Relaxed structures: PdSnS

Films of PdSnS with (001) faces were cut to different thicknesses. Each has the bulk's composition, and bare surfaces. Indices refer to the conventional cell of the ordered crystal (P213). The in-plane lattice was held at the bulk's, and all atoms relaxed.

PdSnS (P213), relaxed in HSE06 (VASP):
{"group": "P2_13", "cell": {"a": 6.14}, "sites": [["Pd", "4a", 0.012, 0.012, 0.012], ["S", "4a", 0.1223, 0.8777, 0.3777], ["Sn", "4a", 0.1143, 0.6143, 0.8857]]}

The (001) surface of PdSnS (P213), 6.1 Å film, relaxed in r2SCAN (VASP):
12
Lattice="6.1748 0 0 0 6.1748 0 0 0 17.5478" pbc="T T F"
Sn 5.456 2.15 6.79
S 3.984 5.377 6.768
Pd 3.139 3.242 7.224
S 0.882 4.007 7.425
Sn 2.387 0.796 7.817
Pd 6.113 6.041 8.048
Pd 0.062 2.953 9.5
Sn 3.788 3.884 9.731
S 5.292 0.919 10.123
Pd 3.035 0.154 10.324
S 2.191 2.29 10.78
Sn 0.719 5.237 10.758

The (001) surface of PdSnS (P213), 6.1 Å film, relaxed in PBEsol (VASP):
12
Lattice="6.1084 0 0 0 6.1084 0 0 0 17.5478" pbc="T T F"
Sn 5.403 2.095 6.782
S 3.98 5.332 6.792
Pd 3.116 3.226 7.216
S 0.894 3.963 7.436
Sn 2.351 0.813 7.837
Pd 6.032 5.951 8.087
Pd 0.077 2.897 9.461
Sn 3.758 3.867 9.711
S 5.215 0.908 10.112
Pd 2.992 0.172 10.332
S 2.129 2.278 10.756
Sn 0.705 5.149 10.766

The (001) surface of PdSnS (P213), 9.2 Å film, relaxed in r2SCAN (VASP):
18
Lattice="6.1748 0 0 0 6.1748 0 0 0 20.6021" pbc="T T F"
S 4.005 4.749 6.59
Sn 5.387 1.506 7.136
Pd 0.083 5.328 7.066
Pd 3.118 2.688 7.31
Sn 2.362 0.193 7.646
S 0.861 3.284 7.809
S 5.206 0.845 9.72
Sn 3.703 3.843 9.686
Pd 2.992 0.073 10.298
Pd 6.08 3.014 10.304
S 2.118 2.243 10.882
Sn 0.616 5.419 10.916
S 3.948 5.978 12.794
Sn 5.45 2.894 12.956
Pd 0.03 0.399 13.292
Sn 2.3 1.582 13.466
Pd 3.171 3.934 13.536
S 0.917 4.513 14.012

The (001) surface of PdSnS (P213), 9.2 Å film, relaxed in PBEsol (VASP):
18
Lattice="6.1084 0 0 0 6.1084 0 0 0 20.6021" pbc="T T F"
S 3.958 4.707 6.601
Sn 5.304 1.495 7.11
Pd 0.062 5.257 7.133
Pd 3.055 2.679 7.331
Sn 2.328 0.199 7.719
S 0.841 3.249 7.881
S 5.167 0.822 9.69
Sn 3.698 3.818 9.669
Pd 3.004 0.096 10.341
Pd 6.059 2.958 10.262
S 2.113 2.232 10.912
Sn 0.644 5.344 10.933
S 3.896 5.913 12.721
Sn 5.383 2.855 12.883
Pd 0.001 0.375 13.271
Sn 2.25 1.56 13.492
Pd 3.116 3.906 13.469
S 0.904 4.455 14.001

The (001) surface of PdSnS (P213), 9.2 Å film, relaxed in HSE06 (VASP):
18
Lattice="6.1401 0 0 0 6.1401 0 0 0 20.6021" pbc="T T F"
S 3.991 4.725 6.627
Pd 0.094 5.295 7.067
Sn 5.367 1.496 7.157
Pd 3.105 2.671 7.307
Sn 2.358 0.195 7.652
S 0.867 3.264 7.815
S 5.153 0.833 9.721
Sn 3.664 3.83 9.693
Pd 2.961 0.084 10.316
Pd 6.031 2.986 10.286
S 2.083 2.237 10.881
Sn 0.593 5.38 10.909
S 3.937 5.946 12.787
Sn 5.428 2.876 12.95
Pd 0.035 0.399 13.295
Sn 2.297 1.574 13.445
Pd 3.164 3.915 13.535
S 0.921 4.485 13.976

The (001) surface of PdSnS (P213), 12.2 Å film, relaxed in r2SCAN (VASP):
24
Lattice="6.1748 0 0 0 6.1748 0 0 0 23.6563" pbc="T T F"
S 4.065 5.083 6.58
Sn 5.449 1.829 7.098
Pd 0.153 5.65 7.063
Pd 3.179 3.01 7.285
Sn 2.43 0.52 7.697
S 0.923 3.61 7.834
Sn 3.828 4.159 9.615
S 5.31 1.127 9.693
Pd 3.086 0.383 10.339
Pd 0.069 3.301 10.257
Sn 0.693 5.742 10.927
S 2.326 2.633 10.983
Sn 5.482 2.655 12.73
S 3.849 5.721 12.673
Pd 3.089 3.47 13.318
Pd 6.106 0.214 13.399
Sn 2.347 1.072 14.041
S 0.865 4.214 13.963
S 5.252 0.523 15.822
Sn 3.745 3.608 15.96
Pd 2.995 6.097 16.371
Pd 6.022 2.563 16.593
Sn 0.726 4.917 16.558
S 2.11 1.996 17.076

The (001) surface of PdSnS (P213), 12.2 Å film, relaxed in PBEsol (VASP):
24
Lattice="6.1084 0 0 0 6.1084 0 0 0 23.6563" pbc="T T F"
S 4.024 5.045 6.612
Sn 5.374 1.819 7.095
Pd 0.135 5.582 7.151
Pd 3.126 2.999 7.31
Sn 2.399 0.531 7.777
S 0.917 3.573 7.897
Sn 3.822 4.123 9.613
S 5.263 1.098 9.69
Pd 0.106 3.234 10.249
Pd 3.087 0.39 10.396
S 2.316 2.6 11.009
Sn 0.705 5.658 10.965
S 3.792 5.654 12.648
Sn 5.403 2.603 12.691
Pd 3.021 3.444 13.26
Pd 6.002 0.179 13.407
Sn 2.286 1.069 14.043
S 0.846 4.152 13.966
S 5.192 0.518 15.759
Sn 3.709 3.585 15.879
Pd 2.982 6.053 16.347
Pd 5.974 2.528 16.506
Sn 0.734 4.873 16.561
S 2.084 1.991 17.044

The (001) surface of PdSnS (P213), 12.2 Å film, relaxed in HSE06 (VASP):
24
Lattice="6.1401 0 0 0 6.1401 0 0 0 23.6563" pbc="T T F"
S 4.046 5.05 6.628
Sn 5.422 1.81 7.137
Pd 0.156 5.609 7.073
Pd 3.161 2.983 7.293
Sn 2.416 0.513 7.716
S 0.922 3.579 7.848
Sn 3.8 4.152 9.624
S 5.259 1.127 9.716
Pd 0.068 3.283 10.253
Pd 3.06 0.395 10.361
Sn 0.677 5.716 10.93
S 2.303 2.625 10.982
Sn 5.463 2.646 12.726
S 3.837 5.695 12.675
Pd 3.08 3.465 13.295
Pd 6.072 0.213 13.403
S 0.882 4.197 13.94
Sn 2.34 1.082 14.032
S 5.218 0.509 15.808
Sn 3.724 3.583 15.941
Pd 2.98 6.053 16.364
Sn 0.718 4.88 16.52
Pd 5.984 2.539 16.584
S 2.095 1.98 17.028
